Relaxed structures from a DFT study of Mn on Al's site at the I1 stacking fault on (0001) in AlN (P63mc)

They can include metastable forms and reference structures, such as a clean host or a free molecule. Learned potentials proposed many of the starting structures, and made any amorphous part.

A guest at one site (Al131MnN132, charge -1, net moment 5 μB), relaxed in r2SCAN:
264
Lattice="9.3213 -5.3817 0 0 10.7633 0 -1.5536 0.8969 27.4203" pbc="T T T"
Al 3.109 -0.001 0.007
Al 1.554 2.693 0.007
Al 9.319 5.381 0.007
N 4.664 -2.693 1.894
N 7.769 -2.691 1.895
N 3.127 -0.011 1.918
N 6.218 -0.001 1.894
N 1.554 2.714 1.918
N 4.66 2.691 1.895
N 7.765 2.689 1.894
N 0 5.386 1.894
N 3.108 5.386 1.894
N 6.21 5.38 1.894
N 1.554 8.074 1.895
N -0.02 10.752 1.918
Al 1.554 0.897 2.441
Al 6.215 -1.794 2.475
Al 4.666 0.896 2.481
Al 7.768 0.897 2.475
Al -0.002 3.593 2.481
Al 3.109 3.593 2.481
Al 6.213 3.587 2.475
Al 1.554 6.28 2.475
Al 4.661 6.279 2.475
Al 7.763 6.278 2.481
Al -0.003 8.965 2.481
Al 3.11 8.965 2.481
N 7.763 -4.482 4.385
N 6.213 -1.793 4.38
N 1.554 0.897 4.366
N 4.665 0.9 4.385
N 7.768 0.897 4.38
N -0.004 3.591 4.385
N 3.112 3.591 4.385
N 6.215 3.589 4.38
N 1.554 6.278 4.38
N 4.661 6.279 4.38
N 0 8.965 4.385
N 3.107 8.965 4.385
Al 4.661 -2.691 4.964
Al 7.766 -2.69 4.965
Al 0.002 0.002 4.952
Al 3.105 0.002 4.952
Al 6.215 0 4.964
Al 1.554 2.688 4.952
Al 4.662 2.692 4.965
Al 7.767 2.69 4.964
Al 0 5.383 4.964
Al 3.107 5.383 4.964
Al 6.213 5.382 4.964
Al 1.554 8.071 4.965
N 4.662 -2.691 6.866
N 7.767 -2.69 6.867
N 0 0 6.86
N 3.107 0 6.86
N 6.215 0 6.866
N 1.554 2.691 6.86
N 4.661 2.691 6.867
N 7.767 2.691 6.866
N 0 5.383 6.866
N 3.107 5.383 6.866
N 6.213 5.381 6.866
N 1.554 8.072 6.867
Al 7.769 -4.485 7.448
Al 3.107 -1.792 7.448
Al 1.554 0.897 7.445
Al 4.66 0.897 7.448
Al 0.001 3.587 7.448
Al 3.106 3.587 7.448
Al 0 8.971 7.448
Al 6.215 -1.794 7.452
Al 7.768 0.897 7.451
Al 6.214 3.588 7.452
Al 1.554 6.279 7.452
Al 4.661 6.279 7.451
N 7.768 -4.485 9.349
N 3.107 -1.793 9.349
N 1.554 0.897 9.347
N 4.66 0.897 9.349
N 0 3.588 9.349
N 3.107 3.588 9.349
N 0 8.97 9.349
N 6.214 -1.794 9.351
N 7.768 0.897 9.351
N 6.214 3.588 9.351
N 1.554 6.279 9.351
N 4.661 6.279 9.351
Al 4.66 -2.69 9.939
Al 7.768 -2.691 9.938
Al 0 0 9.938
Al 3.107 0 9.937
Al 6.214 0 9.939
Al 1.554 2.691 9.938
Al 4.66 2.691 9.938
Al 7.768 2.691 9.939
Al 0 5.381 9.939
Al 3.107 5.381 9.939
Al 6.215 5.382 9.939
Al 1.554 8.073 9.938
N 4.66 -2.69 11.836
N 7.768 -2.691 11.836
N 0 0 11.836
N 3.107 0 11.836
N 6.214 0 11.836
N 1.554 2.691 11.836
N 4.661 2.691 11.836
N 7.768 2.691 11.836
N 0 5.382 11.836
N 3.107 5.382 11.836
N 6.215 5.382 11.836
N 1.554 8.073 11.836
Al 7.768 -4.484 12.43
Al 3.107 -1.793 12.429
Al 6.214 -1.794 12.429
Al 1.554 0.897 12.43
Al 4.66 0.897 12.429
Al 7.768 0.897 12.429
Al 0 3.588 12.43
Al 3.107 3.588 12.43
Al 6.214 3.588 12.429
Al 1.554 6.279 12.429
Al 4.661 6.279 12.429
Al 0 8.97 12.43
N 7.768 -4.485 14.337
N 3.107 -1.794 14.336
N 6.214 -1.794 14.337
N 1.554 0.897 14.337
N 4.661 0.897 14.336
N 7.768 0.897 14.336
N 0 3.588 14.337
N 3.107 3.588 14.337
N 6.214 3.588 14.336
N 1.554 6.279 14.336
N 4.661 6.279 14.336
N 0 8.97 14.337
Al 6.214 -3.588 14.946
Al 1.554 -0.897 14.946
Al 4.661 -0.897 14.945
Al 7.768 -0.897 14.946
Al 0 1.794 14.946
Al 3.107 1.794 14.946
Al 6.214 1.794 14.946
Al 1.553 4.485 14.946
Al 4.661 4.485 14.945
Al 7.768 4.485 14.946
Al 0 7.176 14.945
Al 3.107 7.176 14.946
N 6.214 -3.588 16.838
N 1.554 -0.897 16.838
N 4.66 -0.896 16.836
N 7.768 -0.896 16.838
N 0 1.794 16.838
N 3.107 1.794 16.838
N 6.214 1.794 16.837
N 1.554 4.485 16.838
N 4.661 4.485 16.836
N 7.767 4.485 16.838
N 0 7.175 16.836
N 3.107 7.176 16.837
Al 7.768 -4.484 17.44
Al 3.108 -1.794 17.439
Al 6.213 -1.793 17.438
Al 1.553 0.897 17.44
Al 4.661 0.897 17.439
Al 7.768 0.898 17.439
Al 0 3.588 17.44
Al 3.108 3.589 17.438
Al 6.213 3.588 17.439
Al 1.553 6.28 17.439
Al 4.66 6.278 17.439
Al 0 8.968 17.438
N 7.767 -4.485 19.33
N 3.109 -1.794 19.329
N 6.212 -1.792 19.326
N 1.554 0.897 19.33
N 4.662 0.896 19.329
N 7.768 0.899 19.329
N 0 3.588 19.33
N 3.11 3.589 19.326
N 6.212 3.587 19.329
N 1.553 6.281 19.329
N 4.659 6.278 19.329
N 0 8.967 19.326
Al 6.212 -3.586 19.931
Al 4.66 -0.896 19.937
Al 7.765 -0.896 19.931
Al 0 1.794 19.942
Al 3.109 1.796 19.931
Al 6.214 1.794 19.936
Al 1.556 4.486 19.931
Al 4.661 4.485 19.937
Al 7.768 4.482 19.931
Al 0 7.175 19.937
Al 3.107 7.176 19.936
Al 1.553 9.864 19.931
N 6.206 -3.581 21.814
N 4.657 -0.895 21.83
N 7.758 -0.892 21.814
N 0 1.794 21.829
N 3.116 1.8 21.814
N 6.214 1.794 21.826
N 1.563 4.489 21.814
N 4.664 4.487 21.83
N 7.769 4.474 21.814
N 0 7.172 21.83
N 3.107 7.176 21.826
N 1.553 9.856 21.814
Al 6.215 -1.794 22.429
Al 1.565 0.891 22.432
Al 4.66 0.9 22.434
Al 7.766 0.895 22.434
Al 0 3.601 22.432
Al 3.106 3.587 22.429
Al 6.217 3.588 22.434
Al 1.555 6.277 22.434
Al 4.662 6.281 22.434
Al 7.757 6.273 22.432
Al 0 8.971 22.429
Al 3.104 8.969 22.434
N 6.213 -1.793 24.327
N 1.683 0.822 24.276
N 4.682 0.895 24.329
N 7.759 0.917 24.329
N 3.108 3.588 24.327
N 6.202 3.57 24.329
N 0 3.737 24.276
N 7.638 6.204 24.276
N 1.563 6.299 24.329
N 4.639 6.277 24.329
N 0 8.969 24.327
N 3.12 8.952 24.329
Al 1.565 -0.898 24.916
Al 4.662 -0.897 24.916
Al 7.773 -0.886 24.916
Mn 0 1.794 24.936
Al 3.114 1.785 24.916
Al 6.214 1.794 24.924
Al 1.549 4.496 24.916
Al 4.66 4.484 24.916
Al 7.756 4.484 24.916
Al 0 7.177 24.916
Al 3.107 7.176 24.924
Al 6.207 7.166 24.916
N 1.558 -0.9 26.827
N 4.662 -0.898 26.823
N 7.767 -0.892 26.827
N 3.112 1.792 26.827
N 6.214 1.794 26.829
N 1.555 4.49 26.827
N 4.659 4.484 26.823
N 7.764 4.482 26.827
N 0 7.178 26.823
N 3.107 7.176 26.829
N 6.209 7.174 26.827
N 0 1.794 27.005
Al 3.108 -1.794 27.408
Al 6.219 -1.796 27.406
Al 4.661 0.896 27.408
Al 3.103 3.585 27.406
Al 6.213 3.588 27.408
Al -1.553 6.28 27.408
Al 1.553 6.28 27.408
Al 4.66 6.278 27.408
Al 0 8.975 27.406

A guest at one site (Al131MnN132, charge -1, net moment 5 μB), relaxed in r2SCAN:
264
Lattice="9.3213 -5.3817 0 0 10.7633 0 -1.5536 0.8969 27.4203" pbc="T T T"
N 4.661 -2.69 1.871
N 7.768 -2.69 1.871
N 0.001 0 1.871
N 3.108 0 1.871
N 6.215 0.001 1.871
N 1.554 2.691 1.871
N 4.661 2.691 1.871
N 7.769 2.691 1.87
N 0 5.382 1.871
N 3.108 5.382 1.87
N 6.215 5.382 1.871
N 1.554 8.073 1.871
Al 7.768 -4.484 2.468
Al 3.108 -1.793 2.469
Al 6.214 -1.793 2.467
Al 1.554 0.897 2.469
Al 4.661 0.897 2.469
Al 7.768 0.897 2.468
Al 0.001 3.588 2.468
Al 3.107 3.588 2.469
Al 6.215 3.588 2.467
Al 1.554 6.279 2.467
Al 4.661 6.279 2.468
Al 0 8.97 2.469
N 7.768 -4.485 4.361
N 3.108 -1.793 4.361
N 6.214 -1.793 4.359
N 1.554 0.897 4.361
N 4.661 0.897 4.361
N 7.768 0.897 4.36
N 0.001 3.588 4.361
N 3.107 3.588 4.361
N 6.215 3.588 4.359
N 1.554 6.279 4.359
N 4.661 6.279 4.36
N 0 8.97 4.361
Al 4.662 -2.691 4.962
Al 7.767 -2.69 4.961
Al 0.001 0.001 4.963
Al 3.107 0.001 4.964
Al 6.215 0 4.962
Al 1.554 2.691 4.964
Al 4.662 2.692 4.961
Al 7.768 2.691 4.962
Al 0.001 5.383 4.962
Al 3.107 5.383 4.962
Al 6.214 5.382 4.962
Al 1.554 8.072 4.961
N 7.766 -2.689 6.849
N 4.664 2.693 6.849
N 1.554 8.07 6.849
N 4.663 -2.691 6.852
N 0 0 6.853
N 3.108 0 6.853
N 6.216 -0.001 6.852
N 1.554 2.691 6.853
N 7.767 2.691 6.852
N 0.001 5.384 6.852
N 3.107 5.384 6.852
N 6.213 5.381 6.852
Al 7.766 -4.483 7.455
Al 6.214 -1.793 7.46
Al 1.554 0.897 7.466
Al 4.663 0.899 7.455
Al 7.768 0.897 7.459
Al -0.002 3.589 7.455
Al 3.11 3.589 7.455
Al 6.216 3.589 7.46
Al 1.554 6.278 7.46
Al 4.661 6.279 7.459
Al 0.001 8.967 7.455
Al 3.107 8.967 7.455
N 7.761 -4.478 9.338
N 4.669 0.903 9.338
N 7.768 0.897 9.348
N -0.009 3.592 9.338
N 3.117 3.592 9.338
N 4.661 6.279 9.348
N 0.002 8.96 9.338
N 3.106 8.96 9.338
N 6.211 -1.791 9.352
N 1.554 0.897 9.354
N 6.218 3.59 9.352
N 1.554 6.275 9.352
Al 7.768 -2.691 9.951
Al 3.118 -0.005 9.957
Al 6.214 0.003 9.957
Al 1.554 2.703 9.957
Al 4.661 2.691 9.951
Al 7.771 2.691 9.957
Al -0.001 5.38 9.957
Al 3.109 5.38 9.957
Al 6.216 5.385 9.957
Al 1.554 8.073 9.951
Al 4.658 8.073 9.957
Al -0.01 10.758 9.957
N 7.765 -2.689 11.848
N 3.23 -0.071 11.804
N 4.664 2.693 11.848
N 1.554 2.833 11.804
N 1.554 8.069 11.848
N -0.122 10.693 11.804
N 6.234 0 11.851
N 7.758 2.675 11.851
N -0.009 5.399 11.851
N 3.117 5.399 11.851
N 6.195 5.381 11.851
N 4.672 8.056 11.851
Al 3.116 -1.796 12.44
Al 6.213 -1.793 12.439
Al 4.667 0.892 12.44
Al 7.768 0.897 12.447
Al 0.003 3.596 12.44
Al 3.106 3.596 12.44
Al 6.216 3.589 12.439
Al 1.554 6.277 12.439
Al 4.661 6.279 12.447
Al 7.762 6.273 12.44
Al -0.007 8.968 12.44
Mn 1.554 0.897 12.486
N 7.762 -4.481 14.364
N 6.211 -1.792 14.359
N 4.667 0.901 14.364
N 7.768 0.897 14.364
N -0.005 3.592 14.364
N 3.113 3.592 14.364
N 6.218 3.59 14.359
N 1.554 6.275 14.359
N 4.661 6.279 14.364
N 0 8.963 14.364
N 3.108 8.963 14.364
N 1.554 0.897 14.559
Al 6.213 -3.586 14.957
Al 4.656 -0.893 14.954
Al 7.766 -0.896 14.957
Al -0.003 1.796 14.974
Al 3.111 1.796 14.974
Al 6.216 1.796 14.957
Al 1.554 4.479 14.954
Al 4.663 4.485 14.957
Al 7.774 4.488 14.954
Al 0.001 7.174 14.957
Al 3.107 7.174 14.957
Al 1.554 9.863 14.974
N 6.21 -3.585 16.863
N 4.66 -0.896 16.863
N 7.764 -0.894 16.863
N -0.021 1.806 16.887
N 3.129 1.806 16.887
N 6.219 1.796 16.863
N 1.554 4.484 16.863
N 4.665 4.488 16.863
N 7.769 4.486 16.863
N 0 7.171 16.863
N 3.108 7.171 16.863
N 1.554 9.842 16.887
Al 6.213 -1.793 17.443
Al 1.554 0.897 17.405
Al 4.667 0.899 17.449
Al 7.768 0.897 17.443
Al -0.003 3.592 17.449
Al 3.111 3.592 17.449
Al 6.216 3.589 17.443
Al 1.554 6.277 17.443
Al 4.661 6.279 17.443
Al 7.763 6.28 17.449
Al -0.001 8.965 17.449
Al 3.109 8.964 17.449
N 6.216 -1.794 19.348
N 1.554 0.897 19.333
N 7.768 0.897 19.348
N 6.214 3.588 19.348
N 1.554 6.28 19.348
N 4.661 6.279 19.348
N 3.112 -1.796 19.353
N 4.666 0.895 19.353
N 0 3.594 19.353
N 3.108 3.594 19.353
N 7.763 6.276 19.353
N -0.004 8.967 19.353
Al 6.214 -3.587 19.932
Al 1.554 -0.894 19.919
Al 4.663 -0.898 19.932
Al 7.768 -0.896 19.932
Al 0.003 1.793 19.919
Al 3.105 1.793 19.919
Al 6.216 1.794 19.932
Al 1.554 4.487 19.933
Al 4.662 4.486 19.932
Al 7.767 4.484 19.932
Al 0 7.175 19.932
Al 3.108 7.175 19.932
N 6.214 -3.587 21.834
N 1.554 -0.896 21.827
N 4.662 -0.897 21.834
N 7.767 -0.896 21.834
N 0.001 1.794 21.827
N 3.107 1.794 21.827
N 6.216 1.795 21.834
N 1.554 4.486 21.834
N 4.662 4.486 21.834
N 7.768 4.485 21.834
N 0.001 7.175 21.834
N 3.107 7.175 21.834
Al 7.769 -4.484 22.415
Al 3.106 -1.793 22.415
Al 6.214 -1.793 22.419
Al 1.554 0.897 22.412
Al 4.66 0.898 22.415
Al 7.768 0.897 22.419
Al 0 3.587 22.415
Al 3.108 3.587 22.415
Al 6.215 3.588 22.419
Al 1.554 6.279 22.419
Al 4.661 6.279 22.419
Al 0.002 8.97 22.415
N 7.769 -4.484 24.316
N 3.107 -1.793 24.316
N 6.215 -1.794 24.318
N 1.554 0.897 24.314
N 4.661 0.898 24.316
N 7.768 0.897 24.318
N 0 3.588 24.316
N 3.108 3.588 24.316
N 6.215 3.588 24.319
N 1.554 6.279 24.319
N 4.661 6.279 24.318
N 0.001 8.97 24.316
Al 6.215 -3.588 24.906
Al 1.554 -0.896 24.905
Al 4.661 -0.896 24.905
Al 7.769 -0.897 24.906
Al 0.001 1.794 24.905
Al 3.107 1.794 24.905
Al 6.214 1.794 24.906
Al 1.554 4.484 24.905
Al 4.661 4.485 24.906
Al 7.769 4.485 24.905
Al 0.001 7.176 24.906
Al 3.108 7.176 24.906
N 6.215 -3.588 26.804
N 1.554 -0.896 26.803
N 4.661 -0.896 26.803
N 7.769 -0.897 26.804
N 0.001 1.794 26.803
N 3.107 1.794 26.803
N 6.215 1.794 26.803
N 1.554 4.485 26.803
N 4.661 4.485 26.804
N 7.769 4.485 26.803
N 0 7.176 26.804
N 3.108 7.176 26.803
Al 3.107 -1.793 27.396
Al 6.215 -1.794 27.396
Al -1.553 0.897 27.396
Al 1.554 0.897 27.396
Al 4.661 0.897 27.396
Al 0.001 3.588 27.396
Al 3.107 3.588 27.396
Al 6.215 3.588 27.396
Al -1.553 6.279 27.396
Al 1.554 6.279 27.396
Al 4.661 6.279 27.396
Al 0.001 8.97 27.396

A guest at one site (Al131MnN132, charge -1, net moment 5 μB), relaxed in r2SCAN:
264
Lattice="9.3213 -5.3817 0 0 10.7633 0 -1.5536 0.8969 27.4203" pbc="T T T"
N 4.661 -2.691 1.874
N 7.769 -2.691 1.874
N 0.001 0 1.874
N 3.107 0 1.873
N 6.215 0 1.874
N 1.554 2.69 1.874
N 4.661 2.69 1.874
N 7.769 2.691 1.874
N 0.001 5.381 1.874
N 3.108 5.381 1.874
N 6.215 5.381 1.874
N 1.554 8.072 1.874
Al 7.769 -4.485 2.468
Al 3.108 -1.794 2.467
Al 6.215 -1.794 2.467
Al 1.554 0.897 2.468
Al 4.661 0.896 2.467
Al 7.768 0.897 2.467
Al 0.001 3.587 2.468
Al 3.107 3.587 2.467
Al 6.215 3.587 2.467
Al 1.554 6.278 2.467
Al 4.661 6.278 2.467
Al 0.001 8.969 2.467
N 7.768 -4.485 4.363
N 3.108 -1.794 4.363
N 6.215 -1.794 4.362
N 1.554 0.896 4.363
N 4.661 0.896 4.362
N 7.768 0.897 4.363
N 0.001 3.587 4.363
N 3.107 3.587 4.362
N 6.215 3.587 4.362
N 1.554 6.278 4.362
N 4.661 6.278 4.363
N 0.001 8.969 4.362
Al 4.662 -2.691 4.96
Al 7.768 -2.691 4.961
Al 0.001 0 4.961
Al 3.108 0 4.961
Al 6.215 -0.001 4.96
Al 1.554 2.69 4.961
Al 4.661 2.69 4.96
Al 7.769 2.691 4.96
Al 0.001 5.381 4.961
Al 3.108 5.381 4.96
Al 6.215 5.381 4.961
Al 1.554 8.072 4.96
N 4.662 -2.691 6.852
N 7.768 -2.691 6.853
N 0.001 0 6.853
N 3.108 -0.001 6.854
N 6.215 -0.001 6.852
N 1.554 2.69 6.853
N 4.661 2.69 6.852
N 7.769 2.691 6.852
N 0.001 5.382 6.854
N 3.107 5.381 6.852
N 6.214 5.381 6.854
N 1.554 8.073 6.852
Al 7.768 -4.485 7.456
Al 6.215 -1.794 7.456
Al 1.554 0.897 7.456
Al 4.663 0.897 7.454
Al 7.767 0.898 7.454
Al 0.001 3.587 7.456
Al 3.108 3.587 7.456
Al 6.214 3.586 7.454
Al 1.555 6.279 7.454
Al 4.66 6.279 7.454
Al 0.001 8.969 7.456
Al 3.108 8.968 7.454
N 6.215 -1.794 9.346
N 1.555 0.896 9.345
N 4.665 0.897 9.343
N 7.766 0.899 9.343
N 0.001 3.589 9.345
N 3.108 3.588 9.346
N 6.214 3.584 9.343
N 1.556 6.281 9.343
N 4.658 6.279 9.343
N 7.767 6.278 9.345
N 0.001 8.969 9.346
N 3.109 8.966 9.343
Al 3.112 -0.003 9.945
Al 0.001 5.386 9.945
Al 6.211 5.379 9.945
Al 4.662 -2.692 9.953
Al 7.769 -2.692 9.954
Al 0.001 0 9.954
Al 6.216 -0.001 9.953
Al 1.553 2.69 9.954
Al 4.66 2.689 9.953
Al 7.768 2.692 9.953
Al 3.106 5.381 9.953
Al 1.555 8.074 9.953
N 7.768 -2.691 11.839
N 0.001 0 11.839
N 3.123 -0.009 11.824
N 6.22 -0.001 11.845
N 1.554 2.69 11.839
N 4.658 2.687 11.845
N 7.767 2.695 11.845
N 0.001 5.398 11.824
N 3.103 5.38 11.845
N 6.2 5.373 11.824
N 1.556 8.077 11.845
N 4.665 8.068 11.845
Al 3.113 -1.793 12.449
Al 1.564 0.891 12.449
Al 4.662 0.892 12.449
Al 7.772 0.9 12.449
Al 0.001 3.599 12.449
Al 6.21 3.589 12.449
Al 1.55 6.282 12.449
Al 4.66 6.273 12.449
Al 7.758 6.272 12.449
Al 6.221 -1.798 12.451
Al 3.101 3.584 12.451
Al 0.001 8.976 12.451
N 1.682 0.823 14.304
N 0.001 3.734 14.303
N 7.641 6.205 14.303
N 6.215 -1.794 14.357
N 4.683 0.891 14.356
N 7.762 0.918 14.356
N 3.108 3.587 14.358
N 6.199 3.571 14.356
N 1.561 6.299 14.356
N 4.64 6.273 14.356
N 0.001 8.969 14.357
N 3.123 8.953 14.356
Mn 0.001 1.793 14.946
Al 1.567 -0.899 14.953
Al 4.664 -0.899 14.957
Al 7.774 -0.886 14.953
Al 3.115 1.782 14.953
Al 6.215 1.793 14.96
Al 1.549 4.496 14.953
Al 4.659 4.483 14.957
Al 7.755 4.483 14.953
Al 0.001 7.178 14.957
Al 3.108 7.175 14.96
Al 6.207 7.164 14.953
N 4.663 -0.899 16.862
N 7.768 -0.892 16.863
N 3.113 1.791 16.863
N 6.215 1.793 16.864
N 1.555 4.49 16.863
N 4.66 4.483 16.862
N 7.764 4.481 16.863
N 0.001 7.177 16.862
N 3.108 7.175 16.864
N 6.21 7.173 16.863
N 1.559 9.862 16.863
N 0.001 1.793 17.023
Al 3.109 -1.794 17.445
Al 6.22 -1.797 17.442
Al 4.662 0.896 17.445
Al 7.769 0.897 17.445
Al 3.103 3.584 17.442
Al 6.214 3.587 17.445
Al 1.554 6.279 17.445
Al 4.661 6.277 17.445
Al 0.001 8.975 17.442
Al 7.769 -4.485 17.458
Al 1.554 0.896 17.458
Al 0.001 3.587 17.458
N 3.111 -1.797 19.352
N 6.216 -1.795 19.351
N 1.572 0.886 19.372
N 4.665 0.895 19.352
N 7.768 0.9 19.352
N 0.001 3.608 19.372
N 3.107 3.587 19.351
N 6.212 3.585 19.352
N 1.555 6.282 19.352
N 4.658 6.277 19.352
N 7.751 6.268 19.372
N 0.001 8.97 19.351
Al 4.663 -0.898 19.931
Al 7.767 -0.893 19.937
Al 0.001 1.793 19.899
Al 3.112 1.792 19.937
Al 6.215 1.793 19.932
Al 1.556 4.488 19.937
Al 4.66 4.483 19.931
Al 7.765 4.481 19.937
Al 0.001 7.177 19.931
Al 3.108 7.175 19.932
Al 6.211 7.174 19.937
Al 1.557 9.863 19.937
N 6.211 -3.586 21.841
N 4.66 -0.897 21.837
N 7.765 -0.895 21.841
N 0.001 1.793 21.824
N 3.112 1.796 21.841
N 6.215 1.793 21.838
N 1.558 4.487 21.841
N 4.662 4.485 21.837
N 7.768 4.48 21.841
N 0.001 7.174 21.837
N 3.108 7.175 21.838
N 1.554 9.861 21.841
Al 7.771 -4.484 22.41
Al 3.108 -1.795 22.421
Al 6.213 -1.794 22.421
Al 1.552 0.898 22.41
Al 4.662 0.896 22.421
Al 7.768 0.897 22.421
Al 0.001 3.585 22.41
Al 3.109 3.588 22.421
Al 6.214 3.587 22.421
Al 1.554 6.279 22.421
Al 4.661 6.278 22.421
Al 0.001 8.967 22.421
N 7.769 -4.485 24.317
N 3.109 -1.795 24.323
N 6.214 -1.794 24.324
N 1.554 0.897 24.317
N 4.662 0.896 24.323
N 7.769 0.897 24.323
N 0.001 3.587 24.317
N 3.108 3.588 24.324
N 6.214 3.587 24.323
N 1.554 6.279 24.323
N 4.661 6.278 24.323
N 0.001 8.968 24.324
Al 6.216 -3.589 24.905
Al 1.554 -0.896 24.905
Al 4.661 -0.898 24.909
Al 7.769 -0.898 24.905
Al 0.001 1.793 24.903
Al 3.107 1.793 24.905
Al 6.215 1.793 24.909
Al 1.553 4.484 24.905
Al 4.661 4.484 24.909
Al 7.768 4.485 24.905
Al 0.001 7.175 24.909
Al 3.108 7.175 24.909
N 6.215 -3.588 26.806
N 1.554 -0.897 26.806
N 4.661 -0.897 26.809
N 7.769 -0.898 26.806
N 0.001 1.793 26.805
N 3.107 1.793 26.806
N 6.215 1.793 26.809
N 1.554 4.484 26.807
N 4.661 4.484 26.809
N 7.768 4.485 26.807
N 0.001 7.175 26.809
N 3.108 7.175 26.809
Al 3.107 -1.794 27.397
Al 6.215 -1.795 27.396
Al -1.553 0.897 27.396
Al 1.554 0.897 27.396
Al 4.661 0.897 27.397
Al 0.001 3.587 27.396
Al 3.107 3.587 27.396
Al 6.215 3.588 27.397
Al -1.553 6.278 27.397
Al 1.554 6.278 27.397
Al 4.662 6.278 27.397
Al 0.001 8.97 27.396
